Relaxed structures: amorphous Zn69W20In11 oxide

A learned potential made each cell by melting and quenching, and DFT then relaxed it at 0 K.

A cell of the glass, with its volume free (In4O58W8Zn28), relaxed in r2SCAN+rVV10:
98
Lattice="10.8798 0 0 0 10.8798 0 0 0 10.8798" pbc="T T T"
O 6.896 3.558 0.095
Zn 3.94 5.908 0.124
O 5.955 6.234 0.052
Zn 1.376 7.467 0.127
O 3.21 10.686 0.227
Zn 4.33 9.145 0.488
O 3.743 3.992 0.717
In 7.03 1.427 0.791
O 9.423 8.284 0.76
W 7.129 5.166 0.942
O 1.677 2.332 1.054
O 8.978 2.018 1.215
Zn 9.904 6.19 1.161
W 1.525 10.824 1.25
O 1.367 9.044 1.377
O 7.595 10.163 1.44
O 0.761 6.446 1.632
O 3.908 6.489 2.026
O 0.013 0.295 2.172
O 8.21 6.135 2.183
O 5.689 1.592 2.338
Zn 4.751 3.372 2.345
O 6.216 4.59 2.358
O 4.528 9.155 2.497
O 2.583 0.493 2.705
Zn 0.426 7.953 2.857
Zn 9.73 1.625 2.96
Zn 2.021 2.432 2.972
Zn 4.441 0.182 3.092
Zn 8.456 9.873 3.266
W 4.188 7.542 3.379
O 3.485 3.265 3.71
O 9.656 8.317 3.734
Zn 7.84 7.165 3.793
O 2.266 7.893 3.77
O 5.843 7.042 3.886
O 8.457 0.759 4.066
Zn 6.763 1.539 4.107
O 0.478 2.308 4.244
O 7.403 8.925 4.741
O 5.091 0.67 4.875
O 0.686 5.647 4.882
O 3.66 6.299 4.886
O 6.227 3.183 5.033
Zn 4.367 2.523 5.232
O 8.283 5.239 5.212
W 1.913 6.834 5.398
O 4.39 8.812 5.49
Zn 6.038 9.989 5.639
O 1.928 0.206 5.688
Zn 9.088 8.883 5.689
W 1.285 1.833 5.837
O 1.009 8.299 5.887
Zn 9.978 5.842 5.963
Zn 5.212 7.173 6.078
W 7.192 4.212 6.25
O 2.698 2.813 6.325
O 5.786 5.39 6.354
O 8.262 2.662 6.585
Zn 3.271 9.965 6.558
O 9.94 10.184 6.847
O 9.465 7.408 7.001
O 0.139 1.891 7.185
O 2.376 6.425 7.153
O 6.951 10.416 7.293
In 8.614 0.701 7.498
O 10.592 4.971 7.639
O 5.605 3.359 7.832
In 0.137 8.728 7.825
O 4.147 0.062 8.049
Zn 9.837 3.321 7.964
O 7.817 4.771 8.025
Zn 4.565 5.029 7.995
O 4.869 7.074 8.064
O 2.086 9.355 8.172
Zn 4.671 1.857 8.428
Zn 1.329 5.492 8.605
Zn 3.153 7.801 8.55
In 9.223 6.226 8.822
Zn 5.885 10.433 8.869
O 8.955 2.088 9.087
Zn 7.166 3.066 9.105
Zn 2.518 0.038 9.284
O 2.861 2.124 9.341
O 3.137 4.928 9.345
O 0.333 7.185 9.332
Zn 6.137 7.461 9.33
O 7.992 7.832 9.463
O 6.217 1.28 9.76
O 8.96 10.426 9.856
O 0.817 4.121 10.089
O 0.762 0.375 10.419
O 6.089 9.176 10.408
O 3.282 7.686 10.496
Zn 9.965 1.338 10.597
W 2.354 3.337 10.559
O 8.765 5.373 10.719
W 8.157 9.181 10.821

A cell of the glass, with its volume free (In4O57W8Zn27), relaxed in r2SCAN+rVV10:
96
Lattice="10.7293 0 0 0 10.7293 0 0 0 10.7293" pbc="T T T"
Zn 5.807 9.214 0.136
W 6.768 5.712 0.277
Zn 6.185 2.382 0.446
O 1.875 1.171 0.547
W 9.46 9.569 0.512
Zn 3.934 4.238 0.565
O 8.098 0.355 0.651
O 6.137 7.31 0.848
O 2.075 4.584 0.909
O 10.005 2.943 1.066
O 4.345 2.409 1.192
O 2.716 7.445 1.157
O 0.307 9.438 1.472
In 1.213 2.907 1.639
O 8.35 8.737 1.664
O 7.754 5.229 1.804
O 4.981 5.155 1.947
O 5.7 9.808 1.927
Zn 1.766 0.033 2.108
Zn 8.622 3.298 2.223
Zn 7.064 0.414 2.32
O 10.292 6.427 2.333
O 6.905 2.405 2.352
Zn 6.679 8.184 2.645
Zn 3.855 6.414 2.782
In 1.06 7.9 2.825
Zn 4.055 2.019 3.016
Zn 6.158 4.121 3.007
O 2.135 1.713 3.156
Zn 4.285 9.51 3.205
O 2.413 9.461 3.316
W 9.14 5.986 3.633
O 0.388 3.327 3.749
O 2.308 6.66 3.912
O 7.744 7.111 3.943
O 4.998 7.741 3.891
O 4.904 0.572 4.005
O 8.664 4.243 3.958
O 10.186 8.893 4.014
O 7.404 10.236 4.1
O 3.379 3.377 4.611
O 6.042 4.814 4.767
W 1.654 2.792 4.897
W 8.906 9.616 5.018
O 10.125 6.18 5.075
O 7.095 2.118 5.326
Zn 5.992 6.731 5.272
W 5.944 0.804 5.525
In 3.065 7.695 5.544
O 9.543 0.422 5.661
Zn 7.537 3.984 5.658
O 1.657 1.229 5.775
Zn 4.496 4.339 5.875
O 1.079 3.873 6.329
O 8.494 8.458 6.252
O 3.989 9.355 6.443
O 4.673 1.548 6.537
O 3.873 6.055 6.461
Zn 10.32 5.089 6.718
O 6.633 10.346 6.673
O 1.405 8.054 6.841
Zn 3.029 0.206 6.892
O 8.468 4.654 7.156
O 6.291 6.988 7.166
Zn 9.724 0.991 7.469
O 5.563 3.957 7.535
Zn 5.527 8.744 7.554
Zn 8.079 6.698 7.748
O 10.286 9.773 7.802
O 10.042 6.727 7.862
Zn 1.626 3.005 8.108
Zn 4.84 5.789 8.163
W 0.318 8.235 8.235
O 8.071 1.683 8.344
Zn 4.384 2.67 8.403
Zn 7.289 3.584 8.382
O 2.751 1.291 8.469
O 10.724 2.214 8.614
Zn 6.777 0.359 8.756
O 2.964 4.122 8.872
O 4.071 7.444 9.234
O 6.43 9.305 9.152
O 1.629 9.368 9.305
Zn 1.171 0.637 9.499
O 5.389 1.481 9.618
O 1.372 7.041 9.552
O 7.801 6.263 9.709
Zn 1.823 5.257 9.893
O 9.685 8.375 9.938
O 5.293 5.09 10.072
O 10.166 0.245 10.216
In 9.123 2.081 10.164
W 2.846 8.213 10.249
O 7.478 3.609 10.364
Zn 3.707 1.011 10.538
O 3.738 9.739 10.712

A cell of the glass, with its volume free (In4O58W8Zn28), relaxed in r2SCAN+rVV10:
98
Lattice="10.961 0 0 0 10.961 0 0 0 10.961" pbc="T T T"
O 1.739 4.097 0.029
Zn 2.407 0.622 0.156
Zn 4.845 10.07 0.153
Zn 5.009 2.17 0.319
O 0.468 8.975 0.484
O 0.984 1.702 0.677
O 6.76 2.083 0.832
O 8.958 6.578 1.234
Zn 7.796 8.366 1.274
In 8.153 3.474 1.373
O 1.009 6.329 1.361
O 6.115 9.699 1.418
O 3.551 2.16 1.636
In 7.456 0.404 1.681
W 2.376 3.507 1.692
O 10.084 4.301 1.676
O 2.881 10.244 1.711
Zn 10.646 9.594 2.107
O 8.786 9.866 2.087
Zn 10.817 1.677 2.236
W 10.442 6.026 2.179
O 3.244 4.811 2.386
O 8.966 1.791 2.598
O 7.032 4.277 2.935
O 1.22 3.019 3.044
O 7.162 7.84 3.028
O 10.306 7.878 2.992
Zn 7.016 6.065 3.238
O 0.671 10.941 3.215
Zn 6.002 9.456 3.414
W 2.578 10.269 3.48
O 6.429 0.509 3.689
O 10.686 5.578 3.994
O 4.092 9.344 3.989
Zn 8.593 8.773 4.089
O 3.053 0.867 4.345
Zn 8.192 1.305 4.338
O 1.65 8.972 4.457
Zn 0.245 7.567 4.662
Zn 1.734 2.399 4.792
Zn 6.717 3.885 4.82
Zn 5.099 1.156 4.912
O 8.849 10.526 5.049
Zn 10.711 0.01 5.051
O 7.4 5.692 5.268
O 6.515 8.922 5.317
Zn 9.275 5.65 5.352
O 5.246 2.949 5.637
O 0.234 1.759 5.736
O 8.116 2.703 5.69
O 9.457 7.679 5.668
Zn 4.641 8.513 5.743
O 2.216 4.024 5.901
O 1.384 6.9 6.215
Zn 7.308 10.396 6.365
Zn 1.794 8.957 6.508
O 10.409 4.65 6.649
In 7.143 7.271 6.637
O 5.737 0.522 6.831
Zn 9.755 2.623 6.76
W 1.16 5.199 6.786
O 5.094 7.003 6.848
O 0.348 10.147 6.756
Zn 3.785 3.075 6.868
Zn 6.734 2.235 7.095
Zn 9.798 8.941 7.193
O 3.493 9.199 7.182
O 2.911 1.46 7.41
Zn 1.048 0.971 7.514
O 7.929 9.034 7.657
O 8.437 1.104 7.832
O 4.079 4.466 8.166
O 8.233 6.185 8.244
In 4.15 10.951 8.215
O 10.754 2.144 8.508
O 6.625 3.528 8.516
O 1.545 5.149 8.472
Zn 4.402 7.737 8.508
O 10.862 8.131 8.641
W 5.428 4.647 9.3
Zn 7.101 9.31 9.348
O 5.173 9.361 9.335
O 2.042 10.409 9.379
W 9.175 0.898 9.479
O 5.597 6.427 9.496
O 10.418 10.591 9.551
O 2.304 7.644 9.803
W 1.019 8.956 9.773
O 10.323 5.717 10.036
W 8.61 6.198 9.986
Zn 0.344 2.907 10.211
O 4.167 0.74 10.287
O 7.802 10.949 10.264
Zn 1.385 5.934 10.363
O 8.044 7.932 10.353
O 9.324 2.28 10.659
O 7.592 4.863 10.663
O 4.74 4.021 10.814

A cell of the glass, with its volume free (In4O58W8Zn28), relaxed in r2SCAN+rVV10:
98
Lattice="10.9824 0 0 0 10.9824 0 0 0 10.9824" pbc="T T T"
O 8.851 3.123 0.056
O 9.702 6.616 0.074
W 5.575 5.432 0.402
Zn 7.166 2.411 0.507
O 5.641 3.586 0.786
O 5.996 0.879 0.918
O 1.762 5.694 0.929
O 6.662 6.783 1.09
O 1.506 10.139 1.144
Zn 10.916 8.993 1.196
W 9.985 2.053 1.256
Zn 8.392 7.544 1.262
O 2.73 2.283 1.417
O 3.382 8.461 1.42
O 10.915 3.557 1.528
Zn 1.883 3.924 1.625
Zn 10.889 6.023 1.577
Zn 6.95 10.253 1.747
O 9.059 9.251 1.76
O 4.523 5.586 1.916
In 4.682 2.064 2.044
O 8.411 1.947 2.178
Zn 2.553 6.867 2.308
O 9.107 5.934 2.546
O 0.595 7.602 2.54
O 10.801 0.911 2.556
Zn 1.735 0.423 2.665
O 5.82 9.002 2.824
Zn 5.465 7.065 2.888
O 3.651 0.449 3.03
Zn 9.552 10.385 3.34
In 3.832 9.391 3.571
O 7.688 10.844 3.553
O 1.298 4.188 3.7
O 5.655 2.189 3.829
O 3.696 7.283 3.862
O 7.521 4.041 4.086
W 8.238 5.637 4.097
O 1.836 9.864 4.079
In 7.686 1.897 4.228
O 6.907 6.825 4.263
Zn 0.632 8.305 4.367
Zn 6.761 9.389 4.49
O 9.89 2.757 4.608
Zn 4.441 0.993 4.728
W 0.555 3.232 4.996
O 10.26 9.801 5.047
O 1.502 1.719 5.179
O 9.392 5.757 5.429
O 4.935 10.181 5.381
Zn 0.968 10.794 5.548
Zn 3.378 6.557 5.614
O 3.632 4.6 5.818
O 1.544 7.377 5.841
O 7.91 1.017 6.125
O 7.279 9.089 6.306
O 4.805 1.877 6.463
O 0.511 4.231 6.542
Zn 8.941 10.057 6.48
Zn 6.241 0.252 6.595
Zn 5.553 8.697 6.97
W 4.03 3.387 7.065
Zn 0.609 6.333 7.055
O 4.026 7.683 7.098
Zn 2.488 8.725 7.178
O 1.333 10.141 7.287
Zn 9.049 5.219 7.386
O 8.168 3.604 7.458
Zn 8.894 1.815 7.674
O 9.905 6.849 7.794
O 2.528 2.859 7.862
O 10.98 2.057 8.02
O 5.115 4.114 8.231
O 9.332 10.893 8.226
O 5.685 10.416 8.273
O 1.676 5.366 8.502
W 0.757 3.655 8.642
Zn 6.882 3.595 8.84
In 0.362 10.978 8.904
O 10.222 4.455 9.112
O 7.063 1.636 9.356
Zn 10.174 7.601 9.434
O 4.493 1.551 9.8
O 2.201 0.002 9.881
W 5.824 0.324 9.867
O 2.243 8.134 9.862
O 7.024 5.058 10.137
Zn 2.427 6.148 10.106
Zn 8.917 10.347 10.126
O 1.403 3.132 10.21
O 4.348 5.918 10.209
O 10.556 9.268 10.174
Zn 2.739 1.738 10.525
Zn 8.926 4.948 10.556
O 4.49 10.014 10.624
O 7.156 10.11 10.671
O 10.242 0.909 10.833
W 2.798 9.449 10.959
